Relaxed structures from a DFT study of As on Ga's site at the prismatic stacking fault on (11-20) in GaN (P63mc)

They can include metastable forms and reference structures, such as a clean host or a free molecule. Learned potentials proposed many of the starting structures, and made any amorphous part.

A guest at one site (AsGa119N120), relaxed in r2SCAN:
240
Lattice="10.3685 0 0 0 11.0286 0 -2.5921 0 24.0629" pbc="T T T"
Ga -0.001 0.918 0.737
N 3.23 0.92 0.731
Ga 5.183 0.92 0.73
N 8.414 0.919 0.735
N 0.639 4.597 0.745
Ga 2.592 4.596 0.733
N 5.821 4.596 0.726
Ga 7.775 4.597 0.735
Ga -0.001 6.434 0.737
N 3.23 6.435 0.732
Ga 5.183 6.434 0.73
N 8.414 6.434 0.733
N 0.638 10.11 0.737
Ga 2.591 10.111 0.732
N 5.822 10.11 0.729
Ga 7.775 10.11 0.733
N 0.638 1.838 2.328
Ga 2.591 1.839 2.323
N 5.822 1.839 2.321
Ga 7.775 1.839 2.324
Ga -0.001 3.676 2.331
N 3.23 3.677 2.324
Ga 5.183 3.676 2.32
N 8.414 3.677 2.325
N 0.638 7.353 2.328
Ga 2.591 7.354 2.324
N 5.822 7.353 2.321
Ga 7.775 7.354 2.324
Ga -0.001 9.191 2.327
N 3.23 9.192 2.324
Ga 5.183 9.191 2.322
N 8.414 9.191 2.324
Ga -0.001 0.918 3.917
N 3.23 0.921 3.915
Ga 5.183 0.919 3.913
N 8.414 0.921 3.915
N 0.638 4.595 3.92
Ga 2.591 4.597 3.916
N 5.821 4.595 3.912
Ga 7.775 4.598 3.914
Ga -0.001 6.433 3.917
N 3.23 6.435 3.916
Ga 5.183 6.433 3.913
N 8.414 6.435 3.914
N 0.638 10.109 3.917
Ga 2.591 10.111 3.915
N 5.822 10.109 3.913
Ga 7.775 10.112 3.914
N 0.638 1.836 5.51
Ga 2.591 1.841 5.508
N 5.822 1.836 5.506
Ga 7.775 1.842 5.505
Ga -0.001 3.674 5.509
N 3.23 3.68 5.509
Ga 5.183 3.674 5.504
N 8.414 3.68 5.505
N 0.638 7.35 5.51
Ga 2.591 7.356 5.508
N 5.822 7.35 5.506
Ga 7.775 7.357 5.505
Ga -0.001 9.188 5.508
N 3.23 9.194 5.508
Ga 5.183 9.188 5.505
N 8.414 9.194 5.506
Ga -0.004 0.908 7.095
N 3.229 0.928 7.099
Ga 5.18 0.908 7.091
N 8.414 0.928 7.095
N 0.638 4.589 7.099
Ga 2.588 4.607 7.095
N 5.821 4.588 7.095
Ga 7.772 4.609 7.088
Ga -0.004 6.423 7.094
N 3.23 6.442 7.1
Ga 5.18 6.422 7.091
N 8.414 6.443 7.095
N 0.638 10.102 7.1
Ga 2.588 10.121 7.094
N 5.821 10.103 7.096
Ga 7.773 10.123 7.091
N 0.648 1.834 8.681
N 5.832 1.835 8.677
Ga 2.592 1.857 8.696
Ga 7.777 1.858 8.69
Ga 0.001 3.658 8.694
N 3.24 3.682 8.684
Ga 5.184 3.659 8.691
N 8.425 3.681 8.669
N 0.649 7.348 8.681
N 5.832 7.349 8.677
Ga 2.593 7.37 8.697
Ga 7.776 7.374 8.691
Ga 0.001 9.173 8.696
N 3.24 9.195 8.681
Ga 5.184 9.173 8.692
N 8.425 9.198 8.676
Ga 0.006 0.936 10.245
Ga 5.192 0.934 10.239
N 3.249 0.975 10.25
N 8.433 0.979 10.242
N 0.661 4.539 10.246
N 5.838 4.542 10.242
Ga 2.599 4.583 10.247
Ga 7.783 4.582 10.228
Ga 0.004 6.447 10.242
Ga 5.194 6.45 10.241
N 8.432 6.492 10.24
N 0.657 10.056 10.249
Ga 2.599 10.094 10.244
N 5.841 10.053 10.243
Ga 7.783 10.098 10.238
N 3.251 6.49 10.251
Ga 2.593 0.931 12.096
Ga 7.787 0.937 12.091
N 0.654 0.979 12.097
N 5.842 0.974 12.085
N 3.244 4.549 12.11
N 8.44 4.524 12.059
Ga 0.012 4.575 12.094
Ga 5.186 4.585 12.092
Ga 7.79 6.438 12.092
N 0.654 6.489 12.091
Ga 2.592 6.453 12.097
N 5.844 6.487 12.091
Ga 0.006 10.097 12.098
N 3.249 10.051 12.096
Ga 5.193 10.096 12.092
N 8.434 10.059 12.084
Ga 5.179 1.851 13.635
N 5.819 3.667 13.636
Ga 7.756 3.652 13.603
Ga 0.003 7.371 13.645
Ga 5.182 7.372 13.64
N 8.431 7.36 13.639
Ga 7.776 9.17 13.629
N 3.235 1.833 13.66
N 8.428 1.831 13.658
Ga 0.003 1.862 13.657
N 0.66 3.689 13.672
Ga 2.6 3.654 13.655
N 3.236 7.339 13.67
N 0.652 9.196 13.66
Ga 2.592 9.173 13.65
N 5.828 9.195 13.655
N 8.32 4.649 15.128
Ga 2.598 0.918 15.249
N 5.81 0.916 15.218
Ga 7.753 0.874 15.224
Ga -0.099 4.627 15.213
N 0.65 6.428 15.241
N 5.809 6.468 15.242
Ga 7.752 6.458 15.228
Ga -0.002 10.12 15.247
Ga 5.179 10.118 15.246
N 8.418 10.078 15.226
N 0.651 0.932 15.256
N 3.333 4.557 15.296
Ga 5.309 4.595 15.266
Ga 2.597 6.415 15.257
N 3.227 10.112 15.252
N 8.325 1.709 16.833
Ga -0.092 1.804 16.835
N 3.336 1.891 16.833
Ga 5.313 1.863 16.835
N -0.172 3.681 16.834
As 2.582 3.671 16.835
N 5.952 3.68 16.834
Ga 8.035 3.675 16.834
Ga 0.001 7.342 16.835
N 8.417 7.347 16.834
N 3.225 7.351 16.834
Ga 5.18 7.367 16.835
N 0.634 9.187 16.834
Ga 2.581 9.189 16.835
N 5.825 9.201 16.834
Ga 7.785 9.189 16.835
N 0.651 0.926 18.414
Ga 2.6 0.928 18.425
N 3.335 4.565 18.376
Ga 5.311 4.586 18.409
N 0.651 6.421 18.429
Ga 2.6 6.425 18.418
N 5.81 6.462 18.427
Ga 7.756 6.468 18.447
N -1.95 10.087 18.443
Ga 0.001 10.11 18.428
N 3.227 10.118 18.417
Ga 5.182 10.108 18.429
N 5.811 0.91 18.452
Ga 7.757 0.887 18.451
Ga -0.094 4.616 18.461
N 8.323 4.657 18.54
N -1.95 1.837 20.024
Ga 0.003 1.844 20.009
N 3.225 1.838 20.017
Ga 5.178 1.834 20.03
N 0.651 3.685 20.008
Ga 2.6 3.672 20.008
N 5.81 3.664 20.043
N 3.226 7.342 20.01
N -1.948 7.368 20.04
Ga 0.003 7.354 20.019
Ga 5.18 7.354 20.025
N 0.643 9.192 20.02
Ga 2.591 9.191 20.014
N 5.818 9.191 20.024
Ga 7.775 9.191 20.035
Ga 7.756 3.673 20.063
N 0.636 0.923 21.607
Ga 2.586 0.916 21.611
N 5.823 0.918 21.619
Ga 7.779 0.922 21.618
N -1.949 4.593 21.644
Ga 0.002 4.594 21.613
N 3.226 4.598 21.595
Ga 5.18 4.597 21.617
N 0.637 6.435 21.613
Ga 2.586 6.435 21.61
N 5.824 6.432 21.613
Ga 7.781 6.43 21.617
N -1.954 10.115 21.622
Ga -0.002 10.112 21.611
N 3.23 10.107 21.607
Ga 5.184 10.11 21.615
N -1.954 1.839 23.212
Ga -0.002 1.839 23.202
N 3.23 1.838 23.199
Ga 5.184 1.839 23.207
N 0.641 3.676 23.204
Ga 2.591 3.676 23.197
N 5.82 3.677 23.209
Ga 7.775 3.677 23.221
N -1.955 7.354 23.21
Ga -0.003 7.354 23.204
N 3.231 7.352 23.199
Ga 5.186 7.352 23.204
N 0.638 9.192 23.203
Ga 2.591 9.19 23.201
N 5.822 9.19 23.206
Ga 7.776 9.191 23.209

A guest at one site (AsGa119N120), relaxed in r2SCAN:
240
Lattice="10.3685 0 0 0 11.0286 0 -2.5921 0 24.0629" pbc="T T T"
Ga -0.005 0.913 0.728
N 3.228 0.911 0.719
Ga 5.18 0.913 0.732
N 8.412 0.913 0.73
N 0.635 4.59 0.731
Ga 2.588 4.591 0.73
N 5.82 4.591 0.734
Ga 7.772 4.591 0.733
Ga -0.004 6.428 0.731
N 3.227 6.427 0.728
Ga 5.18 6.428 0.732
N 8.411 6.428 0.731
N 0.635 10.104 0.732
Ga 2.588 10.103 0.73
N 5.819 10.104 0.736
Ga 7.772 10.104 0.734
N 0.635 1.831 2.317
Ga 2.587 1.831 2.304
N 5.821 1.832 2.32
Ga 7.773 1.832 2.32
Ga -0.004 3.668 2.321
N 3.227 3.668 2.318
Ga 5.181 3.668 2.323
N 8.412 3.669 2.323
N 0.635 7.344 2.322
Ga 2.588 7.344 2.32
N 5.82 7.344 2.324
Ga 7.773 7.345 2.323
Ga -0.004 9.181 2.322
N 3.228 9.18 2.318
Ga 5.18 9.181 2.324
N 8.412 9.182 2.323
Ga -0.006 0.905 3.904
N 3.23 0.903 3.878
Ga 5.182 0.907 3.904
N 8.412 0.909 3.908
N 0.636 4.584 3.913
Ga 2.589 4.587 3.91
N 5.82 4.585 3.914
Ga 7.773 4.587 3.914
Ga -0.004 6.422 3.912
N 3.228 6.423 3.908
Ga 5.181 6.422 3.913
N 8.412 6.425 3.913
N 0.636 10.097 3.914
Ga 2.59 10.096 3.91
N 5.82 10.097 3.917
Ga 7.773 10.1 3.915
N 0.634 1.823 5.493
Ga 2.587 1.827 5.455
N 5.826 1.825 5.492
Ga 7.776 1.83 5.499
Ga -0.003 3.661 5.503
N 3.229 3.663 5.498
Ga 5.183 3.66 5.504
N 8.413 3.669 5.507
N 0.635 7.334 5.507
Ga 2.59 7.336 5.502
N 5.82 7.337 5.507
Ga 7.773 7.344 5.506
Ga -0.001 9.173 5.505
N 3.228 9.171 5.499
Ga 5.181 9.174 5.508
N 8.412 9.182 5.509
N 3.232 0.902 7.006
Ga -0.002 0.889 7.076
Ga 5.178 0.895 7.07
N 8.418 0.912 7.088
N 0.638 4.569 7.098
Ga 2.59 4.581 7.091
N 5.821 4.573 7.098
Ga 7.771 4.594 7.094
Ga -0.008 6.402 7.089
N 3.229 6.408 7.085
Ga 5.179 6.406 7.091
N 8.411 6.429 7.096
N 0.64 10.084 7.1
Ga 2.595 10.096 7.09
N 5.816 10.086 7.106
Ga 7.767 10.108 7.095
Ga 2.6 1.827 8.593
N 5.856 1.829 8.645
N 0.651 1.817 8.665
Ga 7.791 1.85 8.679
Ga 0.007 3.645 8.699
Ga 5.187 3.644 8.697
N 3.24 3.655 8.688
N 8.431 3.676 8.684
N 0.641 7.323 8.678
Ga 2.586 7.322 8.683
N 5.83 7.331 8.679
Ga 7.773 7.356 8.693
Ga -0.005 9.147 8.688
N 3.229 9.125 8.669
Ga 5.17 9.153 8.703
N 8.42 9.183 8.683
N 3.311 0.78 9.955
Ga 0.006 0.902 10.215
Ga 5.204 0.89 10.169
N 8.438 0.965 10.241
Ga 7.782 4.57 10.249
Ga 0.004 6.429 10.243
Ga 5.187 6.434 10.242
N 3.244 6.462 10.247
N 8.431 6.479 10.248
Ga 2.581 10.078 10.212
N 0.66 4.52 10.259
Ga 2.604 4.543 10.274
N 5.838 4.526 10.256
N 0.642 10.027 10.251
N 5.842 10.023 10.27
Ga 7.782 10.074 10.253
As 2.622 1.266 11.961
N 0.689 0.947 12.097
N 5.82 1.028 12.067
Ga 7.772 0.95 12.086
N 8.434 4.538 12.1
Ga 0.009 4.576 12.107
N 3.252 4.567 12.136
Ga 5.193 4.585 12.111
Ga 7.781 6.449 12.096
N 0.65 6.49 12.095
Ga 2.594 6.461 12.098
N 5.839 6.495 12.092
Ga 0.001 10.075 12.098
N 8.428 10.065 12.099
Ga 5.173 10.178 12.112
N 3.19 10.324 12.124
Ga -0.004 7.378 13.645
N 3.227 7.436 13.629
Ga 5.175 7.397 13.632
Ga 7.76 9.184 13.645
N 8.435 1.83 13.655
Ga 0.013 1.853 13.667
Ga 5.173 1.867 13.675
N 0.653 3.677 13.67
Ga 2.604 3.671 13.691
N 5.835 3.688 13.676
Ga 7.779 3.659 13.653
N 8.416 7.361 13.657
N 0.642 9.206 13.667
N 5.806 9.231 13.651
Ga 2.58 9.28 13.653
N 3.24 1.843 13.843
N 8.413 4.596 15.246
Ga 7.766 6.432 15.245
N 0.635 6.452 15.24
Ga 2.587 6.47 15.235
N 5.813 6.465 15.234
N 8.402 10.101 15.246
N 0.624 0.924 15.266
Ga 2.575 0.908 15.343
N 5.831 0.933 15.257
Ga 7.776 0.912 15.253
Ga -0.003 4.614 15.253
N 3.227 4.635 15.264
Ga 5.178 4.626 15.254
Ga -0.018 10.122 15.259
N 3.225 10.114 15.285
Ga 5.174 10.135 15.265
N 8.409 1.843 16.84
Ga 5.179 1.852 16.848
N 0.636 3.687 16.839
N 5.818 3.692 16.838
Ga 7.771 3.682 16.838
Ga -0.007 7.358 16.838
N 3.225 7.361 16.84
Ga 5.178 7.365 16.837
N 8.408 7.353 16.834
N 0.629 9.196 16.842
N 5.818 9.201 16.842
Ga 7.769 9.191 16.842
Ga -0.009 1.85 16.852
N 3.228 1.857 16.903
Ga 2.591 3.693 16.85
Ga 2.583 9.191 16.859
N 0.631 0.923 18.438
N 5.819 0.926 18.436
Ga 7.77 0.922 18.432
N -1.958 4.598 18.431
Ga -0.005 4.601 18.433
N 3.227 4.606 18.443
Ga 5.179 4.604 18.434
N 0.633 6.439 18.428
Ga 2.587 6.439 18.432
N 5.818 6.441 18.427
Ga 7.771 6.436 18.429
N -1.96 10.112 18.431
Ga -0.008 10.114 18.436
N 3.224 10.115 18.446
Ga 5.178 10.117 18.437
Ga 2.585 0.926 18.467
N -1.959 1.84 20.023
Ga -0.007 1.841 20.027
N 3.228 1.845 20.048
Ga 5.18 1.842 20.028
N 0.634 3.678 20.022
Ga 2.588 3.68 20.029
N 5.818 3.68 20.022
Ga 7.771 3.678 20.022
N -1.959 7.354 20.02
Ga -0.006 7.354 20.022
N 3.226 7.356 20.024
Ga 5.179 7.356 20.022
N 0.633 9.191 20.023
Ga 2.586 9.191 20.031
N 5.818 9.193 20.023
Ga 7.77 9.192 20.023
N 0.634 0.917 21.612
Ga 2.587 0.918 21.626
N 5.819 0.918 21.615
Ga 7.771 0.918 21.613
N -1.958 4.596 21.613
Ga -0.005 4.596 21.613
N 3.227 4.598 21.619
Ga 5.179 4.596 21.615
N 0.634 6.433 21.611
Ga 2.587 6.434 21.614
N 5.818 6.434 21.611
Ga 7.771 6.433 21.612
N -1.958 10.109 21.614
Ga -0.006 10.109 21.615
N 3.226 10.11 21.621
Ga 5.179 10.11 21.616
N -1.958 1.836 23.202
Ga -0.006 1.836 23.2
N 3.228 1.838 23.211
Ga 5.18 1.836 23.206
N 0.635 3.673 23.201
Ga 2.588 3.674 23.207
N 5.819 3.674 23.204
Ga 7.772 3.674 23.203
N -1.958 7.349 23.203
Ga -0.005 7.349 23.203
N 3.227 7.35 23.206
Ga 5.18 7.35 23.204
N 0.634 9.186 23.202
Ga 2.587 9.186 23.208
N 5.819 9.187 23.205
Ga 7.772 9.187 23.204

A guest at one site (AsGa119N120), relaxed in r2SCAN:
240
Lattice="10.3685 0 0 0 11.0286 0 -2.5921 0 24.0629" pbc="T T T"
Ga -0.003 0.919 0.73
N 3.228 0.919 0.729
Ga 5.182 0.918 0.73
N 8.413 0.919 0.73
N 0.636 4.595 0.733
Ga 2.589 4.595 0.733
N 5.82 4.594 0.733
Ga 7.773 4.595 0.732
Ga -0.003 6.433 0.731
N 3.228 6.432 0.731
Ga 5.181 6.432 0.733
N 8.412 6.432 0.732
N 0.636 10.11 0.731
Ga 2.589 10.11 0.729
N 5.821 10.109 0.733
Ga 7.774 10.11 0.731
N 0.636 1.837 2.322
Ga 2.589 1.836 2.321
N 5.82 1.836 2.322
Ga 7.773 1.837 2.321
Ga -0.004 3.674 2.323
N 3.227 3.674 2.325
Ga 5.181 3.673 2.324
N 8.412 3.675 2.324
Ga 2.588 7.35 2.322
N 5.819 7.349 2.325
N 0.635 7.35 2.323
Ga 7.773 7.351 2.322
Ga -0.004 9.188 2.32
N 3.228 9.187 2.318
Ga 5.181 9.187 2.321
N 8.412 9.188 2.321
Ga -0.004 0.915 3.911
N 3.227 0.915 3.91
Ga 5.181 0.913 3.911
N 8.412 0.917 3.911
N 0.634 4.591 3.916
Ga 2.587 4.591 3.917
N 5.818 4.589 3.918
Ga 7.771 4.593 3.915
Ga -0.005 6.429 3.912
N 3.226 6.428 3.913
Ga 5.179 6.427 3.914
N 8.41 6.431 3.913
N 0.635 10.106 3.91
Ga 2.588 10.106 3.906
N 5.82 10.104 3.911
Ga 7.773 10.108 3.911
N 0.636 1.833 5.502
Ga 2.589 1.833 5.503
N 5.82 1.829 5.503
Ga 7.773 1.837 5.503
Ga -0.006 3.669 5.506
N 3.225 3.671 5.512
Ga 5.179 3.665 5.509
N 8.409 3.676 5.509
N 0.633 7.346 5.505
Ga 2.587 7.346 5.504
N 5.817 7.341 5.509
Ga 7.77 7.351 5.504
Ga -0.004 9.185 5.5
N 3.228 9.183 5.493
Ga 5.181 9.181 5.501
N 8.411 9.189 5.503
Ga -0.003 0.908 7.089
N 3.23 0.919 7.09
Ga 5.181 0.9 7.088
N 8.415 0.925 7.092
N 0.628 4.582 7.101
Ga 2.579 4.589 7.1
N 5.812 4.575 7.106
Ga 7.763 4.6 7.094
Ga -0.013 6.417 7.085
N 3.222 6.42 7.093
Ga 5.172 6.409 7.091
N 8.405 6.435 7.096
N 0.637 10.102 7.088
Ga 2.588 10.112 7.075
N 5.822 10.094 7.089
Ga 7.771 10.119 7.088
N 3.244 9.159 8.635
N 0.656 1.839 8.672
Ga 2.599 1.835 8.699
N 5.837 1.829 8.67
Ga 7.781 1.851 8.692
Ga 5.171 3.645 8.703
Ga -0.012 3.656 8.698
N 3.225 3.672 8.707
N 8.411 3.683 8.688
N 0.642 7.348 8.667
Ga 2.587 7.347 8.683
N 5.819 7.328 8.681
Ga 7.762 7.368 8.687
Ga -0.006 9.175 8.681
Ga 5.187 9.16 8.684
N 8.423 9.187 8.67
Ga 0.031 0.929 10.232
N 3.272 0.918 10.219
Ga 5.217 0.909 10.23
N 8.465 0.965 10.227
Ga 7.752 4.58 10.247
Ga -0.021 6.477 10.227
N 8.406 6.491 10.247
N 0.66 10.05 10.233
Ga 2.602 10.033 10.199
N 5.858 10.03 10.231
Ga 7.793 10.089 10.239
N 5.802 4.527 10.269
N 0.63 4.557 10.251
Ga 2.56 4.589 10.256
Ga 5.176 6.442 10.25
N 3.23 6.467 10.259
N 5.924 0.961 12.045
N 3.257 9.88 11.994
Ga 2.638 0.815 12.066
Ga 7.837 0.933 12.079
N 0.692 0.986 12.082
Ga -0.048 4.65 12.077
Ga 5.176 4.579 12.127
N 8.392 4.553 12.094
N 0.626 6.543 12.075
Ga 2.562 6.527 12.098
N 5.812 6.483 12.104
Ga 7.756 6.463 12.1
N 8.459 10.048 12.086
Ga 0.027 10.096 12.09
Ga 5.184 10.092 12.086
N 3.181 4.594 12.185
N 3.498 1.234 13.621
Ga 5.26 1.765 13.634
Ga 0.037 1.878 13.633
N 0.6 3.796 13.648
Ga -0.018 7.407 13.648
Ga 2.616 9.191 13.648
Ga 7.778 9.193 13.645
N 8.46 1.847 13.656
As 2.56 3.621 13.702
N 5.807 3.651 13.671
Ga 7.766 3.655 13.651
N 3.231 7.357 13.675
Ga 5.171 7.39 13.653
N 8.409 7.359 13.66
N 0.665 9.216 13.663
N 5.836 9.206 13.66
Ga 2.633 0.848 15.231
N 0.669 0.953 15.232
Ga 5.185 4.616 15.246
N 8.39 4.602 15.248
N 3.204 4.679 15.246
N 5.81 6.45 15.245
Ga 0.021 10.138 15.249
Ga 5.176 10.133 15.248
N 8.441 10.102 15.245
N 5.894 0.914 15.28
Ga 7.819 0.91 15.259
Ga -0.039 4.662 15.277
Ga 7.757 6.442 15.251
N 0.618 6.482 15.25
Ga 2.564 6.499 15.269
N 3.232 10.021 15.302
N 3.24 1.841 16.813
Ga 5.199 1.84 16.827
Ga 0.02 1.856 16.829
N 8.438 1.852 16.842
N 0.639 3.703 16.826
Ga 2.589 3.675 16.835
N 5.812 3.689 16.833
Ga 7.77 3.679 16.841
Ga 5.18 7.365 16.846
N 8.405 7.358 16.84
N 0.635 9.209 16.848
N 5.829 9.195 16.839
Ga 7.777 9.201 16.836
N 3.229 7.346 16.874
Ga -0.015 7.381 16.851
Ga 2.588 9.173 16.879
N 0.648 0.935 18.425
Ga 2.602 0.927 18.42
N 5.827 0.929 18.431
Ga 7.78 0.928 18.427
N -1.957 4.6 18.43
Ga -0.005 4.605 18.433
N 3.227 4.589 18.426
Ga 5.18 4.6 18.431
N 0.632 6.443 18.432
Ga 2.585 6.426 18.445
N 5.819 6.436 18.434
Ga 7.77 6.439 18.433
N -1.953 10.119 18.432
Ga -0.001 10.127 18.435
N 3.236 10.119 18.448
Ga 5.19 10.117 18.428
N -1.952 1.844 20.022
Ga 0.001 1.845 20.018
N 3.232 1.841 20.019
Ga 5.185 1.842 20.02
N 0.638 3.683 20.019
Ga 2.591 3.675 20.022
N 5.822 3.681 20.021
Ga 7.775 3.68 20.022
N -1.956 7.358 20.022
Ga -0.003 7.361 20.025
N 3.228 7.354 20.029
Ga 5.181 7.357 20.024
N 0.638 9.198 20.022
Ga 2.592 9.196 20.03
N 5.823 9.194 20.022
Ga 7.775 9.197 20.02
N 0.638 0.923 21.61
Ga 2.592 0.921 21.61
N 5.823 0.922 21.612
Ga 7.776 0.922 21.611
N -1.955 4.599 21.613
Ga -0.002 4.599 21.613
N 3.229 4.597 21.612
Ga 5.182 4.598 21.613
N 0.636 6.437 21.614
Ga 2.589 6.435 21.617
N 5.821 6.436 21.614
Ga 7.774 6.437 21.613
N -1.955 10.113 21.613
Ga -0.002 10.114 21.613
N 3.231 10.112 21.62
Ga 5.184 10.113 21.613
N -1.955 1.84 23.203
Ga -0.002 1.84 23.201
N 3.229 1.839 23.202
Ga 5.182 1.839 23.203
N 0.637 3.678 23.203
Ga 2.59 3.676 23.203
N 5.821 3.677 23.203
Ga 7.774 3.677 23.203
N -1.956 7.354 23.205
Ga -0.003 7.354 23.205
N 3.229 7.353 23.208
Ga 5.182 7.354 23.205
N 0.637 9.192 23.203
Ga 2.59 9.191 23.206
N 5.821 9.191 23.203
Ga 7.774 9.192 23.202

A guest at one site (AsGa119N120), relaxed in r2SCAN:
240
Lattice="10.3685 0 0 0 11.0286 0 -2.5921 0 24.0629" pbc="T T T"
Ga -0.003 0.917 0.725
N 3.229 0.916 0.729
Ga 5.182 0.916 0.732
N 8.413 0.917 0.731
N 0.636 4.594 0.733
Ga 2.588 4.594 0.73
Ga 7.774 4.595 0.733
Ga -0.002 6.432 0.726
N 3.229 6.431 0.731
Ga 5.182 6.432 0.734
N 8.414 6.432 0.732
N 0.637 10.108 0.73
Ga 2.59 10.108 0.727
N 5.821 10.109 0.737
Ga 7.774 10.109 0.728
N 5.822 4.596 0.752
N 0.632 1.833 2.32
Ga 2.585 1.833 2.316
N 5.817 1.833 2.327
Ga 7.77 1.834 2.319
Ga -0.007 3.67 2.316
N 3.224 3.67 2.321
Ga 5.177 3.67 2.328
N 8.409 3.671 2.324
N 0.633 7.348 2.322
Ga 2.586 7.348 2.319
N 5.817 7.349 2.329
Ga 7.77 7.349 2.319
Ga -0.007 9.185 2.315
N 3.225 9.185 2.319
Ga 5.178 9.185 2.32
N 8.409 9.186 2.321
Ga -0.011 0.909 3.904
N 3.221 0.909 3.907
Ga 5.173 0.909 3.909
N 8.405 0.912 3.911
N 0.628 4.587 3.91
Ga 2.58 4.588 3.905
N 5.813 4.588 3.921
Ga 7.765 4.59 3.91
Ga -0.011 6.424 3.906
N 3.22 6.425 3.912
Ga 5.173 6.424 3.912
N 8.405 6.427 3.912
N 0.629 10.1 3.91
Ga 2.581 10.101 3.906
N 5.813 10.101 3.915
Ga 7.766 10.103 3.908
N 0.624 1.825 5.5
Ga 2.577 1.827 5.493
N 5.808 1.825 5.505
Ga 7.761 1.831 5.498
Ga -0.017 3.661 5.492
N 3.216 3.664 5.495
Ga 5.169 3.662 5.502
N 8.399 3.669 5.503
N 0.625 7.339 5.503
Ga 2.577 7.343 5.5
N 5.808 7.339 5.509
Ga 7.762 7.346 5.5
Ga -0.014 9.176 5.495
N 3.217 9.179 5.499
Ga 5.17 9.176 5.5
N 8.401 9.183 5.502
Ga -0.022 0.893 7.078
N 3.212 0.907 7.083
Ga 5.162 0.893 7.083
N 8.396 0.915 7.09
N 0.617 4.574 7.084
Ga 2.567 4.589 7.071
N 5.802 4.575 7.098
Ga 7.752 4.596 7.084
Ga -0.022 6.408 7.081
N 3.212 6.422 7.095
Ga 5.163 6.408 7.088
N 8.396 6.429 7.094
N 0.622 10.089 7.088
Ga 2.572 10.102 7.08
N 5.806 10.088 7.095
Ga 7.756 10.109 7.084
N 0.624 1.819 8.668
Ga 2.567 1.833 8.672
N 5.809 1.82 8.671
Ga 7.753 1.843 8.683
Ga -0.033 3.64 8.669
Ga 5.16 3.641 8.687
N 3.216 3.657 8.654
N 8.394 3.669 8.673
N 0.632 7.334 8.668
Ga 2.575 7.345 8.69
N 5.81 7.329 8.681
Ga 7.755 7.358 8.686
Ga -0.02 9.156 8.676
N 3.227 9.163 8.663
Ga 5.17 9.157 8.688
N 8.405 9.181 8.671
Ga -0.02 0.907 10.222
N 3.227 0.939 10.212
Ga 5.169 0.917 10.23
N 8.41 0.962 10.235
N 0.619 4.535 10.212
Ga 2.551 4.565 10.188
Ga 7.75 4.571 10.233
Ga -0.02 6.448 10.228
Ga 5.172 6.429 10.243
N 8.407 6.479 10.243
N 0.638 10.027 10.231
N 5.824 10.041 10.241
Ga 2.581 10.055 10.219
Ga 7.765 10.081 10.234
N 5.806 4.518 10.25
N 3.225 6.453 10.259
Ga 2.563 0.879 12.038
N 3.191 4.434 12.044
Ga -0.045 4.569 12.041
N 0.631 0.944 12.068
Ga 7.76 0.923 12.084
N 5.817 0.976 12.08
N 8.393 4.53 12.083
Ga 5.184 4.562 12.108
Ga 2.573 6.437 12.104
Ga 7.763 6.442 12.097
N 0.64 6.466 12.08
N 5.812 6.471 12.093
N 3.235 10.018 12.067
N 8.416 10.045 12.082
Ga -0.012 10.066 12.082
Ga 5.176 10.085 12.09
Ga -0.035 1.808 13.618
N 3.203 1.811 13.568
N 8.399 1.826 13.648
Ga 5.186 1.864 13.64
N 0.619 3.631 13.562
N 8.437 7.349 13.639
Ga 0.01 7.362 13.642
Ga 2.592 9.166 13.646
Ga 7.77 9.168 13.644
As 2.585 3.655 13.656
N 5.805 3.695 13.692
Ga 7.763 3.658 13.657
N 3.24 7.332 13.66
Ga 5.19 7.367 13.658
N 0.647 9.189 13.651
N 5.825 9.199 13.652
N 0.639 0.935 15.223
Ga 2.585 0.931 15.248
N 5.811 0.938 15.233
Ga 0.034 4.605 15.238
N 8.45 4.586 15.232
N 0.663 6.442 15.235
Ga 7.819 6.44 15.25
N 5.897 6.498 15.242
Ga -0.004 10.122 15.242
N 3.229 10.132 15.225
Ga 5.183 10.126 15.25
N 8.413 10.103 15.232
Ga 7.767 0.907 15.25
Ga 5.248 4.665 15.339
Ga 2.627 6.487 15.329
N 3.475 4.906 15.759
Ga 0.022 1.849 16.831
N 8.441 1.827 16.826
N 3.243 1.865 16.824
Ga 5.202 1.861 16.839
N 0.671 3.685 16.824
Ga 0.029 7.366 16.84
Ga 5.184 7.367 16.837
N 8.448 7.361 16.838
N 0.641 9.218 16.829
N 5.835 9.214 16.835
Ga 7.785 9.193 16.837
Ga 2.639 3.73 16.917
N 5.901 3.665 16.876
Ga 7.826 3.672 16.85
N 3.238 7.479 16.894
Ga 2.594 9.265 16.86
N 0.652 0.936 18.425
N 5.834 0.933 18.43
Ga 7.786 0.926 18.427
Ga 2.606 0.959 18.44
N -1.917 4.604 18.435
Ga 0.033 4.608 18.431
Ga 5.186 4.606 18.433
N 0.668 6.445 18.426
N 5.838 6.445 18.426
Ga 7.791 6.437 18.425
Ga 2.631 6.451 18.436
N -1.945 10.117 18.427
Ga 0.006 10.126 18.429
Ga 5.194 10.127 18.431
N 3.242 10.162 18.451
N 3.241 4.606 18.556
N -1.945 1.843 20.018
Ga 0.007 1.847 20.021
N 3.243 1.853 20.041
Ga 5.197 1.854 20.024
N 0.644 3.681 20.032
N 5.84 3.687 20.032
Ga 7.789 3.685 20.02
N -1.94 7.358 20.018
Ga 0.016 7.359 20.015
N 3.244 7.374 20.04
Ga 5.195 7.361 20.019
N 0.648 9.201 20.015
Ga 2.604 9.207 20.022
N 5.833 9.2 20.019
Ga 7.785 9.195 20.017
Ga 2.597 3.686 20.089
N 0.644 0.922 21.611
Ga 2.599 0.922 21.618
N 5.829 0.924 21.614
Ga 7.781 0.923 21.608
N -1.948 4.601 21.617
Ga 0.003 4.602 21.616
Ga 5.192 4.602 21.618
N 0.646 6.439 21.612
Ga 2.601 6.443 21.619
N 5.831 6.44 21.614
Ga 7.783 6.438 21.608
N -1.947 10.113 21.611
Ga 0.006 10.113 21.608
N 3.237 10.116 21.622
Ga 5.19 10.115 21.61
N 3.241 4.609 21.665
N -1.951 1.839 23.202
Ga 0.001 1.839 23.2
N 3.233 1.84 23.213
Ga 5.186 1.841 23.203
N 0.64 3.676 23.208
Ga 2.593 3.678 23.227
N 5.827 3.677 23.21
Ga 7.778 3.677 23.201
N -1.95 7.355 23.204
Ga 0.002 7.354 23.2
N 3.234 7.359 23.216
Ga 5.186 7.355 23.202
N 0.641 9.192 23.201
Ga 2.594 9.193 23.205
N 5.826 9.193 23.203
Ga 7.778 9.192 23.198
